Relaxed surfaces of TlCs3I4 (Im-3m)

Miller indices refer to the conventional cell with roughly a = 8.9 Å. A slab's termination, or an adsorbate's site, needn't be the most stable one. Unless it was free, the lattice is the bulk crystal's, which may come from another functional.

A (321) slab (15 Cs, 20 I and 5 Tl atoms), relaxed in r2SCAN+rVV10 with the first 12 atoms held:
40
Lattice="7.7086 0 0 -2.5695 19.2287 0 0 0 28.2747" pbc="T T F"
I 1.285 4.807 12.948
Cs 5.139 4.807 12.948
Cs 0 14.422 12.948
I 3.854 14.422 12.948
Cs 2.57 1.373 14.137
I 6.424 1.373 14.137
I 1.285 10.988 14.137
Tl 5.139 10.988 14.137
Cs 2.57 7.554 15.327
I 6.424 7.554 15.327
I 1.285 17.168 15.327
Cs 5.139 17.168 15.327
Cs 0.328 18.539 8.237
I 4.112 18.466 8.235
I 6.24 5.534 9.278
Cs 5.255 15.03 9.346
I 1.412 15.126 9.384
Tl 3.017 5.444 9.713
Cs -0.187 2.161 10.49
I 3.68 2.172 10.474
Cs 2.473 11.65 10.59
I -1.418 11.611 10.736
Tl 2.967 17.738 11.649
Cs -0.218 8.155 11.689
I 3.649 8.207 11.678
I -1.31 17.84 11.733
Tl 0.564 4.008 16.549
I 3.93 4.07 16.527
I -1.362 13.639 16.47
Cs 2.527 13.738 16.556
Cs 5.134 0.632 17.794
I 1.261 0.825 17.765
Cs 0.122 10.232 17.769
I 3.962 10.279 17.816
Tl -0.285 16.182 18.477
I 1.042 6.563 18.875
Cs 4.926 6.723 18.873
I 4.04 16.451 18.949
I 0.777 13.314 20.124
Cs 4.653 13.075 20.285

A (211) slab (9 Cs, 12 I and 3 Tl atoms), relaxed in r2SCAN+rVV10 with the first 12 atoms held:
24
Lattice="7.7086 0 0 0 12.5881 0 0 0 27.2816" pbc="T T F"
Cs 2.57 3.147 11.824
I 6.424 3.147 11.824
Cs 2.57 9.441 11.824
I 6.424 9.441 11.824
Cs 0 0 13.641
I 3.854 0 13.641
Tl 0 6.294 13.641
I 3.854 6.294 13.641
I 1.285 3.147 15.458
Cs 5.139 3.147 15.458
I 1.285 9.441 15.458
Cs 5.139 9.441 15.458
Cs 0.473 3.02 8.135
I 4.341 2.938 8.162
I 1.3 6.25 10.022
Cs 5.193 6.283 9.996
I 1.56 12.558 9.962
Tl 4.995 0.329 10.27
Tl 2.714 0.329 17.011
I 6.408 6.25 17.26
Cs 2.515 6.283 17.285
I 6.149 12.558 17.32
I 3.368 2.938 19.12
Cs 7.236 3.02 19.147

A (321) slab (15 Cs, 20 I and 5 Tl atoms), relaxed in r2SCAN+rVV10 with the first 16 atoms held:
40
Lattice="7.7086 0 0 -2.5695 19.2287 0 0 0 27.0852" pbc="T T F"
I 1.285 0.687 11.758
Cs 5.139 0.687 11.758
Cs 0 10.301 11.758
I 3.854 10.301 11.758
I 1.285 6.867 12.948
Cs 5.139 6.867 12.948
Tl 0 16.482 12.948
I 3.854 16.482 12.948
Cs 2.57 3.434 14.137
I 6.424 3.434 14.137
I 1.285 13.048 14.137
Cs 5.139 13.048 14.137
Cs 0 0 15.327
I 3.854 0 15.327
I -1.285 9.614 15.327
Tl 2.57 9.614 15.327
I 1.183 10.953 8.107
Cs 2.862 1.446 8.195
I 6.736 1.692 8.235
Tl 5.688 10.814 8.522
I 6.392 7.501 9.296
Cs 2.527 7.584 9.309
I 1.23 17.181 9.427
Cs 5.109 17.244 9.381
I -1.476 13.702 10.433
I 3.816 4.155 10.535
Cs 2.366 13.688 10.464
Tl -0.523 4.152 10.568
I -1.093 15.85 16.498
I 3.969 6.143 16.569
Cs 0.144 6.248 16.57
Cs 2.757 15.816 16.569
Tl 5.332 2.552 17.338
I 3.766 12.245 17.647
I 1.036 2.794 17.73
Cs -0.05 12.309 17.691
I 3.486 18.758 18.946
Cs 4.779 8.869 18.956
I 0.979 8.964 19.018
Cs -0.345 18.734 18.954

A (111) slab (12 Cs, 16 I and 4 Tl atoms), relaxed in r2SCAN+rVV10 with the first 12 atoms held:
32
Lattice="12.5881 0 0 6.2941 10.9016 0 0 0 26.6582" pbc="T T F"
Tl 6.294 3.634 12.044
Cs 12.588 3.634 12.044
Cs 9.441 9.085 12.044
Cs 15.735 9.085 12.044
I 0 0 13.329
I 6.294 0 13.329
I 3.147 5.451 13.329
I 9.441 5.451 13.329
Cs 3.147 1.817 14.614
Cs 9.441 1.817 14.614
Cs 6.294 7.268 14.614
Tl 12.588 7.268 14.614
I 12.534 3.321 8.171
I 15.979 9.288 8.171
Cs 15.549 5.558 9.181
Cs 9.597 5.342 9.284
Cs 12.761 10.821 9.284
Tl 11.945 0.372 9.502
I 3.551 1.977 10.642
I 6.358 6.838 10.642
I 12.499 7.32 10.681
I 9.221 1.944 10.773
I 12.677 3.511 15.914
I 9.406 9.105 15.94
I 15.886 9.07 15.914
I 6.217 3.678 16.066
Tl 12.17 0.242 16.973
Cs 15.633 5.51 17.226
Cs 9.588 5.313 17.308
Cs 12.781 10.844 17.308
I 12.599 7.262 18.082
I 9.699 1.668 18.457

A (110) slab (6 Cs, 8 I and 2 Tl atoms), relaxed in r2SCAN+rVV10 with the first 8 atoms held:
16
Lattice="7.7086 0 0 -2.5695 7.2678 0 0 0 25.8211" pbc="T T F"
I 1.285 1.817 11.337
Cs 5.139 1.817 11.337
Cs 0 5.451 11.337
I 3.854 5.451 11.337
Tl 0 0 14.484
I 3.854 0 14.484
I -1.285 3.634 14.484
Cs 2.57 3.634 14.484
Cs 0 0 7.991
I 3.854 0 8.204
I -1.285 3.634 8.204
Tl 2.57 3.634 8.662
I 1.24 1.754 17.568
Cs 5.118 1.832 17.588
Cs 0.021 5.436 17.588
I 3.899 5.514 17.568

A (310) slab (12 Cs, 16 I and 4 Tl atoms), relaxed in r2SCAN+rVV10 with the first 12 atoms held:
32
Lattice="8.9012 0 0 -4.4506 14.074 0 0 0 27.6392" pbc="T T F"
I 2.225 4.222 12.412
I 6.676 4.222 12.412
Cs 0 11.259 12.412
Tl 4.451 11.259 12.412
Cs 0 1.407 13.82
Cs 4.451 1.407 13.82
I -2.225 8.444 13.82
I 2.225 8.444 13.82
Tl 0 5.63 15.227
Cs 4.451 5.63 15.227
I -2.225 12.667 15.227
I 2.225 12.667 15.227
I 6.389 4.988 8.271
Cs -0.068 12.387 8.356
Cs 0.148 2.733 9.584
I 2.255 9.912 9.748
I -2.44 10.019 9.836
Tl 4.71 2.871 10.167
I 6.639 0.155 10.829
Cs 4.442 7.113 10.914
Cs -0.144 7.167 10.885
I 2.232 0.013 11.004
I 2.142 2.82 16.666
Cs 4.325 9.746 16.722
Cs 0.001 9.806 16.713
I 6.673 2.654 16.814
Tl 4.697 0.016 17.504
I 2.079 6.946 17.781
I -2.207 7.03 17.866
Cs -4.306 14.032 17.995
Cs -0.063 4.522 19.328
I 1.877 11.938 19.382
